Relaxed surfaces of GaCoB2O6 (R-3)

Miller indices refer to the conventional cell with roughly a = 4.5 Å, c = 13.9 Å. A slab's termination, or an adsorbate's site, needn't be the most stable one. Unless it was free, the lattice is the bulk crystal's, which may come from another functional.

A (10-14) slab (6 B, 3 Co, 3 Ga and 18 O atoms), relaxed in r2SCAN:
30
Lattice="4.5123 0 0 0 6.984 0 0 0 20.8669" pbc="T T F"
O 3.723 6.058 7.032
O 0.734 2.522 7.093
O 1.301 0.009 7.724
O 3.125 3.44 7.723
B 0.015 3.422 7.784
B 4.415 6.963 7.751
Co 2.188 1.731 7.884
Ga 2.31 5.256 7.949
O 3.769 0.862 8.624
O 0.66 4.375 8.602
O 1.593 2.005 9.598
O 2.964 5.489 9.743
Ga 0 1.153 10.433
B 2.271 2.936 10.351
O 3.635 2.94 10.408
Co 0 4.645 10.433
O 0.877 6.35 10.459
B 2.242 6.354 10.516
O 1.549 3.801 11.124
O 2.919 0.302 11.269
O 0.743 1.445 12.242
O 3.853 4.915 12.265
Ga 2.203 4.034 12.918
Co 2.324 0.576 12.982
B 0.097 2.328 13.116
O 3.211 2.297 13.143
O 1.388 5.851 13.144
B 4.498 5.868 13.083
O 0.789 3.232 13.835
O 3.779 6.768 13.774

A (10-14) slab with H2O added as an adsorbate (12 B, 6 Co, 6 Ga, 2 H and 37 O atoms), relaxed in r2SCAN with the first 36 atoms held:
63
Lattice="4.5123 6.984 0 -4.5123 6.984 0 0 0 20.8669" pbc="T T F"
O 0.734 2.522 5.843
O -0.789 6.058 5.782
O 3.723 6.058 5.782
O 0.734 9.506 5.843
O -1.388 3.44 6.473
B 0.015 3.422 6.534
O -3.211 6.993 6.474
B -0.097 6.963 6.501
O 1.301 6.993 6.474
B 4.415 6.963 6.501
O -1.388 10.424 6.473
B 0.015 10.406 6.534
Co -2.324 8.715 6.634
Co 2.188 8.715 6.634
Ga -2.203 5.256 6.699
Ga 2.31 5.256 6.699
O 0.66 4.375 7.352
O -0.743 7.846 7.374
O 3.769 7.846 7.374
O 0.66 11.359 7.352
O -2.919 8.989 8.348
O 1.593 8.989 8.348
O -1.549 5.489 8.493
O 2.964 5.489 8.493
B -2.242 9.92 9.101
B 2.271 9.92 9.101
Ga 0 1.153 9.183
O -0.877 2.94 9.158
Co 0 4.645 9.183
O -3.635 6.35 9.209
O 0.877 6.35 9.209
Ga 0 8.137 9.183
O -0.877 9.924 9.158
Co 0 11.629 9.183
B -2.271 6.354 9.266
B 2.242 6.354 9.266
O 1.547 3.799 9.875
O 1.546 10.782 9.874
O -1.593 7.282 10.023
O 2.92 7.283 10.026
O 0.729 1.461 10.993
O -0.655 4.902 11.017
O 0.745 8.431 11.007
O -0.666 11.899 11.006
Ga -2.314 4.045 11.659
Ga 2.207 4.039 11.653
Co 2.316 7.559 11.736
B 0.077 2.352 11.835
B -0.016 5.869 11.829
Co -2.213 7.562 11.802
B -0.015 12.833 11.824
O -1.311 2.303 11.901
O -3.134 5.833 11.871
O 1.395 5.848 11.887
O -1.3 9.311 11.904
B 0.097 9.322 11.878
O -0.711 6.755 12.54
O 0.778 3.241 12.593
O 3.785 6.742 12.55
O 0.796 10.225 12.595
H -3.804 7.446 13.543
O -2.903 7.841 13.587
H -3.053 8.808 13.637

A (10-14) slab with H2O added as an adsorbate (12 B, 6 Co, 6 Ga, 2 H and 37 O atoms), relaxed in r2SCAN with the first 36 atoms held:
63
Lattice="4.5123 6.984 0 -4.5123 6.984 0 0 0 20.8669" pbc="T T F"
O 0.734 2.522 5.843
O -0.789 6.058 5.782
O 3.723 6.058 5.782
O 0.734 9.506 5.843
O -1.388 3.44 6.473
B 0.015 3.422 6.534
O -3.211 6.993 6.474
B -0.097 6.963 6.501
O 1.301 6.993 6.474
B 4.415 6.963 6.501
O -1.388 10.424 6.473
B 0.015 10.406 6.534
Co -2.324 8.715 6.634
Co 2.188 8.715 6.634
Ga -2.203 5.256 6.699
Ga 2.31 5.256 6.699
O 0.66 4.375 7.352
O -0.743 7.846 7.374
O 3.769 7.846 7.374
O 0.66 11.359 7.352
O -2.919 8.989 8.348
O 1.593 8.989 8.348
O -1.549 5.489 8.493
O 2.964 5.489 8.493
B -2.242 9.92 9.101
B 2.271 9.92 9.101
Ga 0 1.153 9.183
O -0.877 2.94 9.158
Co 0 4.645 9.183
O -3.635 6.35 9.209
O 0.877 6.35 9.209
Ga 0 8.137 9.183
O -0.877 9.924 9.158
Co 0 11.629 9.183
B -2.271 6.354 9.266
B 2.242 6.354 9.266
O 1.542 3.794 9.879
O 1.555 10.776 9.903
O -1.598 7.291 10.014
O 2.919 7.283 10.02
O 0.741 1.44 10.988
O -0.652 4.935 10.976
O 0.718 8.407 10.99
O -0.675 11.901 11.017
Ga 2.196 4.028 11.654
Co -2.209 7.562 11.717
Co 2.311 7.552 11.727
Ga -2.307 4.042 11.819
B -0.015 5.886 11.773
B -0.034 12.857 11.831
O -1.313 2.257 11.882
B 0.073 2.294 11.857
O 1.381 5.844 11.896
O -3.151 5.868 11.895
O -1.342 9.27 11.869
B 0.063 9.293 11.851
O -0.739 6.765 12.511
O 3.757 6.767 12.533
O 0.762 3.205 12.603
O 0.727 10.182 12.588
H -0.539 3.951 13.528
O -1.435 4.363 13.627
H -1.282 5.323 13.692

A (10-14) slab with NH3 added as an adsorbate (12 B, 6 Co, 6 Ga, 3 H, 1 N and 36 O atoms), relaxed in r2SCAN with the first 36 atoms held:
64
Lattice="4.5123 6.984 0 -4.5123 6.984 0 0 0 20.8669" pbc="T T F"
O 0.734 2.522 5.843
O -0.789 6.058 5.782
O 3.723 6.058 5.782
O 0.734 9.506 5.843
O -1.388 3.44 6.473
B 0.015 3.422 6.534
O -3.211 6.993 6.474
B -0.097 6.963 6.501
O 1.301 6.993 6.474
B 4.415 6.963 6.501
O -1.388 10.424 6.473
B 0.015 10.406 6.534
Co -2.324 8.715 6.634
Co 2.188 8.715 6.634
Ga -2.203 5.256 6.699
Ga 2.31 5.256 6.699
O 0.66 4.375 7.352
O -0.743 7.846 7.374
O 3.769 7.846 7.374
O 0.66 11.359 7.352
O -2.919 8.989 8.348
O 1.593 8.989 8.348
O -1.549 5.489 8.493
O 2.964 5.489 8.493
B -2.242 9.92 9.101
B 2.271 9.92 9.101
Ga 0 1.153 9.183
O -0.877 2.94 9.158
Co 0 4.645 9.183
O -3.635 6.35 9.209
O 0.877 6.35 9.209
Ga 0 8.137 9.183
O -0.877 9.924 9.158
Co 0 11.629 9.183
B -2.271 6.354 9.266
B 2.242 6.354 9.266
O 1.546 3.799 9.874
O 1.545 10.78 9.875
O -1.597 7.287 10.014
O 2.92 7.285 10.024
O 0.731 1.457 11.012
O -0.661 4.914 11.013
O 0.741 8.433 11.01
O -0.664 11.895 11.006
Ga 2.205 4.038 11.647
Ga -2.313 4.041 11.654
Co 2.314 7.559 11.733
B -0.015 5.865 11.831
Co -2.215 7.564 11.825
B -0.022 12.833 11.83
O -1.311 2.303 11.908
B 0.082 2.353 11.851
O -3.139 5.827 11.891
O 1.392 5.851 11.88
O -1.296 9.316 11.915
B 0.098 9.325 11.879
O 3.764 6.733 12.549
O 0.769 3.265 12.586
O -0.708 6.738 12.569
O 0.802 10.22 12.606
N -2.801 7.813 13.635
H -3.74 7.422 13.726
H -2.821 8.804 13.86
H -2.136 7.312 14.213

A (10-14) slab with NH3 added as an adsorbate (12 B, 6 Co, 6 Ga, 3 H, 1 N and 36 O atoms), relaxed in r2SCAN with the first 36 atoms held:
64
Lattice="4.5123 6.984 0 -4.5123 6.984 0 0 0 20.8669" pbc="T T F"
O 0.734 2.522 5.843
O -0.789 6.058 5.782
O 3.723 6.058 5.782
O 0.734 9.506 5.843
O -1.388 3.44 6.473
B 0.015 3.422 6.534
O -3.211 6.993 6.474
B -0.097 6.963 6.501
O 1.301 6.993 6.474
B 4.415 6.963 6.501
O -1.388 10.424 6.473
B 0.015 10.406 6.534
Co -2.324 8.715 6.634
Co 2.188 8.715 6.634
Ga -2.203 5.256 6.699
Ga 2.31 5.256 6.699
O 0.66 4.375 7.352
O -0.743 7.846 7.374
O 3.769 7.846 7.374
O 0.66 11.359 7.352
O -2.919 8.989 8.348
O 1.593 8.989 8.348
O -1.549 5.489 8.493
O 2.964 5.489 8.493
B -2.242 9.92 9.101
B 2.271 9.92 9.101
Ga 0 1.153 9.183
O -0.877 2.94 9.158
Co 0 4.645 9.183
O -3.635 6.35 9.209
O 0.877 6.35 9.209
Ga 0 8.137 9.183
O -0.877 9.924 9.158
Co 0 11.629 9.183
B -2.271 6.354 9.266
B 2.242 6.354 9.266
O 1.557 3.792 9.907
O 1.542 10.78 9.876
O -1.592 7.281 10.021
O 2.916 7.292 10.01
O 0.726 1.427 10.984
O -0.676 4.916 11.017
O 0.738 8.422 10.981
O -0.651 11.915 10.987
Ga -2.321 4.03 11.649
Co -2.2 7.551 11.726
Co 2.304 7.567 11.708
B 0.065 2.304 11.847
Ga 2.222 4.059 11.828
B -0.04 5.879 11.824
B -0.019 12.868 11.788
O -1.336 2.287 11.858
O -3.134 5.844 11.906
O 1.352 5.882 11.881
O -1.308 9.233 11.894
B 0.08 9.279 11.859
O -0.762 6.76 12.543
O 3.775 6.779 12.505
O 0.73 3.184 12.6
O 0.783 10.177 12.6
N -1.56 11.333 13.726
H -0.621 10.931 13.763
H 2.996 5.332 13.97
H 2.327 3.85 14.348

A (10-14) slab (12 B, 6 Co, 6 Ga and 36 O atoms), relaxed in HSE06+D4 with the first 36 atoms held:
60
Lattice="4.5123 6.984 0 -4.5123 6.984 0 0 0 20.8669" pbc="T T F"
O 0.734 2.522 5.843
O -0.789 6.058 5.782
O 3.723 6.058 5.782
O 0.734 9.506 5.843
O -1.388 3.44 6.473
B 0.015 3.422 6.534
O -3.211 6.993 6.474
B -0.097 6.963 6.501
O 1.301 6.993 6.474
B 4.415 6.963 6.501
O -1.388 10.424 6.473
B 0.015 10.406 6.534
Co -2.324 8.715 6.634
Co 2.188 8.715 6.634
Ga -2.203 5.256 6.699
Ga 2.31 5.256 6.699
O 0.66 4.375 7.352
O -0.743 7.846 7.374
O 3.769 7.846 7.374
O 0.66 11.359 7.352
O -2.919 8.989 8.348
O 1.593 8.989 8.348
O -1.549 5.489 8.493
O 2.964 5.489 8.493
B -2.242 9.92 9.101
B 2.271 9.92 9.101
Ga 0 1.153 9.183
O -0.877 2.94 9.158
Co 0 4.645 9.183
O -3.635 6.35 9.209
O 0.877 6.35 9.209
Ga 0 8.137 9.183
O -0.877 9.924 9.158
Co 0 11.629 9.183
B -2.271 6.354 9.266
B 2.242 6.354 9.266
O 1.547 3.806 9.86
O 1.547 10.79 9.86
O -1.595 7.288 10.008
O 2.917 7.288 10.008
O 0.751 1.448 10.982
O -0.654 4.917 10.992
O 0.751 8.432 10.982
O -0.654 11.901 10.992
Ga -2.308 4.038 11.642
Ga 2.205 4.038 11.642
Co -2.184 7.565 11.707
Co 2.328 7.565 11.707
B 0.097 2.332 11.844
B -0.013 5.879 11.801
B 0.097 9.316 11.844
B -0.013 12.863 11.801
O -1.299 2.296 11.865
O -3.125 5.863 11.864
O 1.388 5.863 11.864
O -1.299 9.28 11.865
O -0.736 6.773 12.487
O 3.776 6.773 12.487
O 0.791 3.237 12.554
O 0.791 10.221 12.554

A (10-14) slab with H2O added as an adsorbate (12 B, 6 Co, 6 Ga, 2 H and 37 O atoms), relaxed in HSE06+D4 with the first 36 atoms held:
63
Lattice="4.5123 6.984 0 -4.5123 6.984 0 0 0 20.8669" pbc="T T F"
O 0.734 2.522 5.843
O -0.789 6.058 5.782
O 3.723 6.058 5.782
O 0.734 9.506 5.843
O -1.388 3.44 6.473
B 0.015 3.422 6.534
O -3.211 6.993 6.474
B -0.097 6.963 6.501
O 1.301 6.993 6.474
B 4.415 6.963 6.501
O -1.388 10.424 6.473
B 0.015 10.406 6.534
Co -2.324 8.715 6.634
Co 2.188 8.715 6.634
Ga -2.203 5.256 6.699
Ga 2.31 5.256 6.699
O 0.66 4.375 7.352
O -0.743 7.846 7.374
O 3.769 7.846 7.374
O 0.66 11.359 7.352
O -2.919 8.989 8.348
O 1.593 8.989 8.348
O -1.549 5.489 8.493
O 2.964 5.489 8.493
B -2.242 9.92 9.101
B 2.271 9.92 9.101
Ga 0 1.153 9.183
O -0.877 2.94 9.158
Co 0 4.645 9.183
O -3.635 6.35 9.209
O 0.877 6.35 9.209
Ga 0 8.137 9.183
O -0.877 9.924 9.158
Co 0 11.629 9.183
B -2.271 6.354 9.266
B 2.242 6.354 9.266
O 1.545 3.804 9.862
O 1.544 10.786 9.861
O -1.594 7.283 10.012
O 2.918 7.284 10.017
O 0.736 1.465 10.977
O -0.646 4.904 10.995
O 0.755 8.432 10.997
O -0.66 11.903 10.984
Ga 2.211 4.042 11.628
Ga -2.31 4.05 11.634
Co 2.322 7.564 11.711
B 0.079 2.354 11.81
O -3.133 5.842 11.843
B -0.012 5.879 11.799
Co -2.209 7.566 11.777
B -0.011 12.842 11.792
O -1.308 2.3 11.872
O 1.398 5.859 11.859
O -1.295 9.312 11.873
B 0.099 9.327 11.853
O 3.786 6.749 12.512
O -0.711 6.761 12.502
O 0.782 3.241 12.562
O 0.801 10.229 12.563
H -3.8 7.44 13.506
O -2.908 7.85 13.544
H -3.068 8.813 13.598

A (10-14) slab with NH3 added as an adsorbate (12 B, 6 Co, 6 Ga, 3 H, 1 N and 36 O atoms), relaxed in HSE06+D4 with the first 36 atoms held:
64
Lattice="4.5123 6.984 0 -4.5123 6.984 0 0 0 20.8669" pbc="T T F"
O 0.734 2.522 5.843
O -0.789 6.058 5.782
O 3.723 6.058 5.782
O 0.734 9.506 5.843
O -1.388 3.44 6.473
B 0.015 3.422 6.534
O -3.211 6.993 6.474
B -0.097 6.963 6.501
O 1.301 6.993 6.474
B 4.415 6.963 6.501
O -1.388 10.424 6.473
B 0.015 10.406 6.534
Co -2.324 8.715 6.634
Co 2.188 8.715 6.634
Ga -2.203 5.256 6.699
Ga 2.31 5.256 6.699
O 0.66 4.375 7.352
O -0.743 7.846 7.374
O 3.769 7.846 7.374
O 0.66 11.359 7.352
O -2.919 8.989 8.348
O 1.593 8.989 8.348
O -1.549 5.489 8.493
O 2.964 5.489 8.493
B -2.242 9.92 9.101
B 2.271 9.92 9.101
Ga 0 1.153 9.183
O -0.877 2.94 9.158
Co 0 4.645 9.183
O -3.635 6.35 9.209
O 0.877 6.35 9.209
Ga 0 8.137 9.183
O -0.877 9.924 9.158
Co 0 11.629 9.183
B -2.271 6.354 9.266
B 2.242 6.354 9.266
O 1.544 3.804 9.86
O 1.543 10.784 9.862
O -1.596 7.288 10.003
O 2.918 7.286 10.015
O 0.738 1.461 10.997
O -0.653 4.916 10.992
O 0.751 8.434 11.001
O -0.659 11.899 10.983
Ga -2.309 4.047 11.629
Ga 2.209 4.04 11.622
Co 2.32 7.563 11.708
B 0.083 2.356 11.826
B -0.011 5.874 11.802
Co -2.211 7.569 11.797
B -0.018 12.843 11.796
O -1.308 2.301 11.88
O -3.139 5.836 11.861
O 1.396 5.862 11.852
O -1.291 9.317 11.886
B 0.1 9.332 11.855
O -0.711 6.742 12.532
O 3.765 6.74 12.511
O 0.772 3.267 12.554
O 0.807 10.225 12.576
N -2.799 7.82 13.595
H -3.727 7.409 13.689
H -2.844 8.809 13.812
H -2.124 7.34 14.176
